Relaxed point defects in LiMgBN2 (I-4m2)

Each is one defect in a periodic cell, named by the atoms that it adds and removes. Nearby atoms may have rearranged, and its site needn't be the most stable one. Unless it was free, the lattice is the bulk crystal's, which may come from another functional.

B in place of one Li atom (B17Li15Mg16N32, charge +2), loosely relaxed in r2SCAN+rVV10:
80
Lattice="7.5166 7.5166 0 -7.5166 7.5166 0 0 7.5166 8.8596" pbc="T T T"
B 3.748 7.53 0.006
B -3.763 11.25 0.004
B 3.747 11.257 0.008
N -0.009 3.763 1.314
N -3.798 7.528 1.332
N 3.782 7.527 1.341
N -0.006 7.551 1.264
N -0.009 11.229 1.25
N -3.799 11.256 1.338
N 3.78 11.263 1.343
N -0.005 15.022 1.319
Mg -0.012 1.878 2.135
Li -1.868 3.779 2.219
Li 1.85 3.783 2.221
Mg 3.748 5.634 2.208
Mg -0.008 5.661 2.171
Li -1.914 7.533 2.204
Li 1.898 7.531 2.205
Mg 3.774 9.394 2.25
Li 1.894 11.249 2.204
Li -1.913 11.251 2.203
Mg -0.011 13.12 2.169
Mg 3.746 13.154 2.216
Li -1.867 15.005 2.22
Li 1.854 15.001 2.224
Mg -3.796 9.39 2.259
Mg -0.008 9.393 2.288
N -1.876 5.663 3.082
N 1.858 5.663 3.089
N -1.896 9.393 3.109
N 1.88 9.39 3.114
N -1.877 13.12 3.087
N 1.854 13.118 3.087
N -5.693 9.391 3.167
N 5.664 9.394 3.167
B -1.874 5.627 4.417
B 1.851 5.629 4.423
B -1.914 9.39 4.448
B -1.873 13.154 4.421
B 1.849 13.151 4.422
B 1.891 9.389 4.453
B -1.584 16.912 4.457
B 1.578 16.908 4.462
N -1.931 9.388 5.787
N 1.899 9.387 5.792
N -5.671 13.118 5.768
N 5.644 13.114 5.761
N -1.87 13.183 5.766
N 1.842 13.179 5.767
N -1.359 16.913 5.799
N 1.367 16.907 5.809
Li -0.017 5.728 6.483
Li -0.015 13.038 6.468
Li -0.014 9.389 6.641
Mg -1.906 11.277 6.641
Mg 1.88 11.283 6.642
Mg 5.629 11.268 6.636
Li 3.748 13.147 6.642
Li -3.765 13.153 6.641
Mg -5.641 15.013 6.643
Mg -1.875 15.035 6.645
Mg 5.615 15.013 6.641
B -0.005 16.906 6.643
Mg 1.87 18.782 6.645
Mg 1.866 15.028 6.651
Li -3.884 16.907 6.82
Li 3.825 16.908 6.793
N -0.01 7.478 7.501
N 3.781 11.243 7.518
N -3.797 11.254 7.523
N -0.012 11.3 7.496
N 3.719 15.047 7.521
N -3.733 15.052 7.512
N -0.004 15.544 7.488
N -0.011 18.281 7.47
B -0.01 11.292 8.835
B 7.509 15.007 8.84
B -0.004 15.327 8.832
B -0.009 18.494 8.816
B -3.761 15.048 8.857

B in place of one Mg atom (B17Li16Mg15N32, charge +1), loosely relaxed in r2SCAN+rVV10:
80
Lattice="7.5166 7.5166 0 -7.5166 7.5166 0 0 7.5166 8.8596" pbc="T T T"
B -0.002 0.285 0.048
B -3.77 7.538 0.009
B 3.77 7.537 0.014
B -3.771 11.251 0.009
B 3.77 11.251 0.01
B -0.002 3.463 0.061
N 0 7.486 1.33
N 0.001 11.301 1.332
N 0 3.276 1.397
N -3.809 7.537 1.352
N 3.81 7.536 1.356
N -3.81 11.25 1.351
N 3.81 11.252 1.352
N 0.001 15.501 1.385
Mg -3.756 5.636 2.213
Mg 0.002 5.601 2.212
Li -1.881 7.511 2.213
Li 1.882 7.51 2.212
Li -5.703 7.581 2.213
Li 5.705 7.582 2.213
B -7.512 9.386 2.207
Mg -3.793 9.394 2.215
Mg 0.002 9.394 2.213
Mg 3.802 9.395 2.213
Li -5.702 11.206 2.213
Li 5.702 11.205 2.214
Li -1.881 11.277 2.215
Li 1.882 11.277 2.214
Mg -3.757 13.15 2.211
Mg 0.002 13.189 2.214
N -6.115 9.395 3.038
N 6.122 9.395 3.034
N -1.853 5.581 3.072
N 1.859 5.582 3.073
N -1.904 9.393 3.095
N 1.914 9.392 3.093
N -1.856 13.207 3.073
N 1.86 13.204 3.074
B -1.854 5.622 4.414
B 1.857 5.624 4.415
B -1.886 9.394 4.436
B 1.891 9.392 4.433
B -1.857 13.168 4.415
B 1.858 13.164 4.417
B -1.585 16.912 4.37
B 1.587 16.913 4.374
N -1.853 16.912 5.674
N 1.852 16.913 5.679
N -1.872 9.394 5.773
N 1.87 9.392 5.771
N -1.87 13.138 5.753
N 1.867 13.134 5.755
N -5.651 13.173 5.753
N 5.65 13.17 5.752
Li -3.773 9.394 6.617
Li 0.001 9.397 6.617
Li 3.772 9.395 6.616
Mg -5.643 11.278 6.621
Mg 5.643 11.276 6.621
Li -3.76 13.153 6.643
Li 3.759 13.155 6.642
Mg -1.874 15.031 6.62
Mg 1.876 15.029 6.619
Mg -1.883 11.27 6.663
Mg 1.878 11.267 6.665
Li -0.001 13.137 6.669
Mg -5.636 15.038 6.669
Mg 5.63 15.036 6.666
Li -0.001 16.91 6.671
Li -0.001 20.68 6.669
N -3.777 11.262 7.531
N 3.774 11.263 7.53
N -3.741 15.044 7.531
N 0.001 15.039 7.511
N 3.74 15.043 7.535
N 0.001 18.78 7.514
N -0.003 7.537 7.603
N -0.003 11.25 7.617
B 0.001 15.022 8.849
B 0.001 18.797 8.851

Mg in place of one Li atom (B32Li31Mg33N64, charge +1), relaxed in r2SCAN+rVV10:
160
Lattice="-7.5166 -7.5166 -8.8596 -7.5166 7.5166 -8.8596 7.5166 -7.5166 -8.8596" pbc="T T T"
N -7.515 -7.51 -25.232
N -5.634 -5.638 -23.462
B -9.394 -5.637 -22.138
B -5.64 -5.637 -22.136
N -9.368 -5.636 -20.787
N -5.665 -5.637 -20.785
Li -3.725 -9.43 -19.934
Mg -5.567 -7.587 -19.933
Mg -7.517 -5.639 -19.934
Li -3.725 -5.638 -19.885
Mg -9.467 -3.687 -19.934
Mg -5.567 -3.687 -19.934
N -7.517 -7.491 -19.08
N -3.737 -7.528 -19.053
N -7.517 -3.787 -19.082
N -3.737 -3.749 -19.052
B 0 -15.026 -17.711
B -3.748 -11.28 -17.714
B 0 -11.282 -17.711
B -7.516 -7.515 -17.729
B -3.744 -7.522 -17.713
B -7.516 -3.761 -17.731
B -3.744 -3.753 -17.713
B -7.516 -0.003 -17.719
N -3.75 -11.276 -16.376
N 0.002 -11.281 -16.372
N -3.756 -7.515 -16.379
N 0.001 -7.515 -16.385
N -7.515 -3.753 -16.405
N -3.756 -3.759 -16.379
N 0.001 -3.759 -16.385
N -11.281 0.003 -16.376
N -7.515 0.001 -16.382
N -3.75 0.003 -16.376
Mg 0 -13.154 -15.512
Li -1.88 -11.266 -15.51
Mg -3.759 -9.396 -15.504
Mg 0 -9.392 -15.512
Li -5.629 -7.517 -15.499
Li -1.875 -7.513 -15.504
Li 1.875 -7.513 -15.504
Mg -7.517 -5.637 -15.495
Mg -3.755 -5.637 -15.495
Mg 0 -5.637 -15.504
Li -9.404 -3.758 -15.5
Li -5.628 -3.758 -15.5
Li -1.875 -3.763 -15.505
Li 1.875 -3.763 -15.505
Mg -11.274 -1.878 -15.504
Mg -7.517 -1.871 -15.499
Mg -3.759 -1.878 -15.504
Mg 0 -1.883 -15.512
Li -13.153 -0.009 -15.509
Li -9.396 -0.001 -15.504
Li -5.637 -0.001 -15.504
Li -1.879 -0.008 -15.509
N -5.64 -9.39 -14.632
N -1.878 -9.396 -14.629
N 1.878 -9.396 -14.629
N -9.39 -5.639 -14.635
N -5.644 -5.638 -14.636
N -1.878 -5.639 -14.624
N 1.877 -5.639 -14.624
N -9.394 -1.888 -14.632
N -5.64 -1.888 -14.632
N -1.878 -1.881 -14.629
N 1.878 -1.882 -14.629
N -9.396 1.878 -14.625
N -5.638 1.878 -14.626
N -1.884 1.878 -14.604
B -5.642 -9.386 -13.294
B -1.884 -9.382 -13.295
B 1.885 -9.382 -13.295
B -9.389 -5.637 -13.297
B -5.644 -5.637 -13.297
B -1.879 -5.637 -13.287
B 1.88 -5.637 -13.286
B -9.391 -1.89 -13.294
B -5.642 -1.89 -13.294
B -1.884 -1.893 -13.295
B 1.884 -1.894 -13.295
B -9.399 1.879 -13.289
B -5.634 1.879 -13.289
N -5.643 -9.384 -11.957
N -1.888 -9.373 -11.955
N 1.89 -9.373 -11.955
N -9.388 -5.636 -11.961
N -5.642 -5.637 -11.961
N -9.388 -1.889 -11.957
N -5.643 -1.889 -11.957
N -1.888 -1.901 -11.956
N 1.89 -1.9 -11.955
N -9.404 1.88 -11.95
N -5.627 1.88 -11.951
N -1.881 -5.637 -11.949
N 1.883 -5.637 -11.949
Li -3.792 -9.362 -11.074
Li 0 -9.362 -11.123
Li 3.792 -9.362 -11.074
Mg -5.647 -7.507 -11.074
Mg -1.888 -7.501 -11.06
Mg 1.888 -7.501 -11.06
Li -7.517 -5.637 -11.075
Li -3.768 -5.637 -11.081
Li 0 -5.638 -11.085
Li 3.768 -5.637 -11.081
Mg -9.387 -3.767 -11.074
Mg -5.647 -3.767 -11.074
Mg -1.888 -3.773 -11.059
Mg 1.887 -3.773 -11.059
Li -7.517 -1.89 -11.068
Li -3.792 -1.913 -11.075
Li 0 -1.913 -11.122
Mg -1.95 -0.07 -11.074
Mg -9.381 -0.009 -11.089
Mg -5.653 -0.009 -11.089
Li -7.517 1.879 -11.065
Mg -9.381 3.768 -11.088
Mg -5.653 3.767 -11.088
Li -3.792 1.879 -11.026
N -7.517 -7.511 -10.187
N -3.769 -7.511 -10.191
N -0.001 -7.527 -10.198
N 3.768 -7.511 -10.191
N -7.517 -3.766 -10.187
N -3.77 -3.766 -10.191
N -0.001 -3.751 -10.198
N 3.768 -3.766 -10.191
N -7.518 -0.004 -10.2
N -3.781 -0.012 -10.193
N -7.517 3.76 -10.2
N -3.781 3.767 -10.193
B -3.768 -7.512 -8.854
B 3.768 -7.512 -8.854
B -3.768 -3.763 -8.854
B 0 -3.756 -8.859
B -7.517 -0.001 -8.862
B -3.772 -0.005 -8.854
B -7.516 3.759 -8.862
B -3.772 3.763 -8.854
N -3.764 -3.76 -7.517
N 0.001 -3.758 -7.523
N -3.758 0.002 -7.519
N 0.002 -0.004 -7.544
N -3.758 3.758 -7.519
Li -5.636 -3.75 -6.65
Mg -3.75 -5.637 -6.649
Mg 0 -5.637 -6.644
Mg 3.75 -5.637 -6.649
Li -1.88 -3.758 -6.645
Li 1.88 -3.758 -6.645
Mg -3.757 -1.879 -6.644
Mg 0 -1.887 -6.639
Li -1.888 -0.001 -6.639
Mg -3.762 1.879 -6.635
N -1.878 -1.873 -5.772
B -1.874 -1.869 -4.434
N -1.871 -1.867 -3.097
Li 0 -1.868 -2.207
Mg -1.87 0.01 -2.214

Li in place of one Mg atom (B32Li33Mg31N64, charge -1), relaxed in r2SCAN+rVV10:
160
Lattice="-7.5166 -7.5166 -8.8596 -7.5166 7.5166 -8.8596 7.5166 -7.5166 -8.8596" pbc="T T T"
Li -5.719 -7.435 -24.365
Li -7.516 -5.638 -24.362
N -5.585 -5.638 -23.46
B -5.619 -5.637 -22.136
N -9.389 -5.636 -20.785
N -5.643 -5.636 -20.786
Li -3.761 -9.399 -19.934
Mg -5.641 -7.51 -19.938
Li -7.517 -5.638 -19.948
Li -3.77 -5.637 -19.941
Mg -9.393 -3.764 -19.937
Mg -5.641 -3.764 -19.937
Li -7.517 -1.881 -19.933
N -3.754 -7.523 -19.054
N -3.754 -3.754 -19.054
N -7.517 -3.747 -19.044
B -3.751 -7.524 -17.718
B -7.516 -3.75 -17.709
B -3.751 -3.752 -17.717
N 0.002 -11.222 -16.409
N -3.749 -7.523 -16.38
N 0.002 -7.504 -16.383
N -7.516 -3.754 -16.371
N -3.749 -3.751 -16.38
N 0.001 -3.769 -16.384
N 0.001 -0.053 -16.409
N -11.262 0.006 -16.391
N -7.515 0.001 -16.383
N -3.768 0.006 -16.389
Li -1.797 -11.357 -15.505
Li 1.798 -11.357 -15.505
Mg -3.736 -9.418 -15.505
Mg 0 -9.405 -15.521
Li -5.627 -7.527 -15.505
Li -1.874 -7.523 -15.496
Li 1.874 -7.523 -15.495
Mg -7.517 -5.638 -15.504
Mg -3.755 -5.638 -15.511
Mg 0 -5.637 -15.506
Li -1.874 -3.753 -15.496
Li 1.874 -3.752 -15.496
Li -9.406 -3.749 -15.505
Li -5.627 -3.749 -15.505
Mg -11.297 -1.857 -15.504
Mg -7.517 -1.876 -15.498
Mg -3.736 -1.857 -15.504
Mg 0 -1.871 -15.52
Li -9.402 0.005 -15.514
Li -5.631 0.005 -15.514
Li -1.798 0.081 -15.505
Mg -11.284 1.879 -15.488
Mg -3.75 1.879 -15.488
N -1.874 -9.386 -14.619
N 1.873 -9.386 -14.619
N -5.634 -5.639 -14.638
N -1.879 -5.639 -14.626
N 1.878 -5.639 -14.626
N -9.403 -1.873 -14.629
N -5.631 -1.873 -14.629
N -1.875 -1.892 -14.619
N 1.873 -1.893 -14.619
N -9.385 1.878 -14.626
N -5.65 1.878 -14.625
N -1.933 1.878 -14.599
B -1.875 -9.393 -13.285
B 1.875 -9.393 -13.284
B -5.629 -5.637 -13.3
B -1.877 -5.637 -13.29
B 1.877 -5.637 -13.29
B -9.403 -1.872 -13.292
B -5.63 -1.873 -13.292
B -1.875 -1.882 -13.285
B 1.875 -1.883 -13.285
B -9.391 1.879 -13.29
B -5.642 1.879 -13.289
B -1.898 1.879 -13.275
N -5.631 -9.4 -11.955
N -5.624 -5.636 -11.965
N -1.873 -5.636 -11.953
N 1.875 -5.636 -11.953
N -9.4 -1.873 -11.955
N -5.631 -1.873 -11.955
N -9.395 1.88 -11.952
N -5.636 1.88 -11.951
N -1.876 -9.395 -11.945
N 1.878 -9.395 -11.945
N -1.876 -1.878 -11.945
N 1.878 -1.878 -11.945
Li -3.756 -9.393 -11.075
Li 3.756 -9.394 -11.074
Mg -5.644 -7.513 -11.071
Mg -1.881 -7.518 -11.075
Mg 1.881 -7.518 -11.074
Li -7.517 -5.638 -11.062
Li -3.76 -5.637 -11.076
Li 0 -5.637 -11.075
Li 3.76 -5.637 -11.076
Mg -9.39 -3.761 -11.07
Mg -5.645 -3.761 -11.07
Mg -1.881 -3.756 -11.074
Mg 1.881 -3.756 -11.074
Li -7.517 -1.89 -11.068
Li -3.756 -1.882 -11.075
Li 0 -1.878 -11.074
Mg -9.395 0.002 -11.075
Mg -5.639 0.001 -11.075
Mg -1.877 0.007 -11.078
Li -7.517 1.879 -11.076
Li -3.747 1.88 -11.081
Mg -9.395 3.758 -11.074
Mg -5.639 3.758 -11.075
N -7.517 -7.512 -10.223
N -3.759 -7.516 -10.205
N -0.001 -7.513 -10.197
N 3.758 -7.516 -10.204
N -7.517 -3.766 -10.223
N -3.759 -3.762 -10.204
N 0 -3.765 -10.197
N 3.758 -3.762 -10.204
N -7.518 -0.001 -10.198
N -3.765 -0.007 -10.195
N -0.001 -0.014 -10.185
N -7.518 3.757 -10.198
N -3.765 3.763 -10.195
B -3.755 -7.513 -8.865
B 0 -7.515 -8.86
B 3.756 -7.513 -8.864
B -3.755 -3.763 -8.865
B 0 -3.761 -8.86
B 3.756 -3.763 -8.865
B -7.516 -3.741 -8.873
B -7.516 0.005 -8.86
B -3.766 -0.007 -8.858
B -7.516 3.753 -8.86
B -3.766 3.765 -8.858
B -7.517 7.497 -8.874
B 0 -0.009 -8.849
N -3.746 -3.763 -7.531
N 0.001 -3.758 -7.523
N 3.749 -3.763 -7.53
N -3.766 -0.006 -7.521
N 0.001 -0.003 -7.511
N -3.765 3.765 -7.521
Li -1.885 -3.763 -6.655
Li 1.886 -3.764 -6.655
Mg -3.762 1.879 -6.651
Mg 0 -5.637 -6.643
Mg -3.781 -1.901 -6.645
Mg 0 -1.883 -6.638
Li -1.89 -0.01 -6.645
N -1.887 -1.889 -5.769
N 1.885 -1.889 -5.769
N -1.883 1.878 -5.778
B -1.886 -1.887 -4.432
B 1.886 -1.887 -4.432
B -1.887 1.879 -4.44
N -1.884 -1.884 -3.095
N -1.891 1.881 -3.105
Li 0 -1.867 -2.209
Mg -1.873 0.003 -2.212
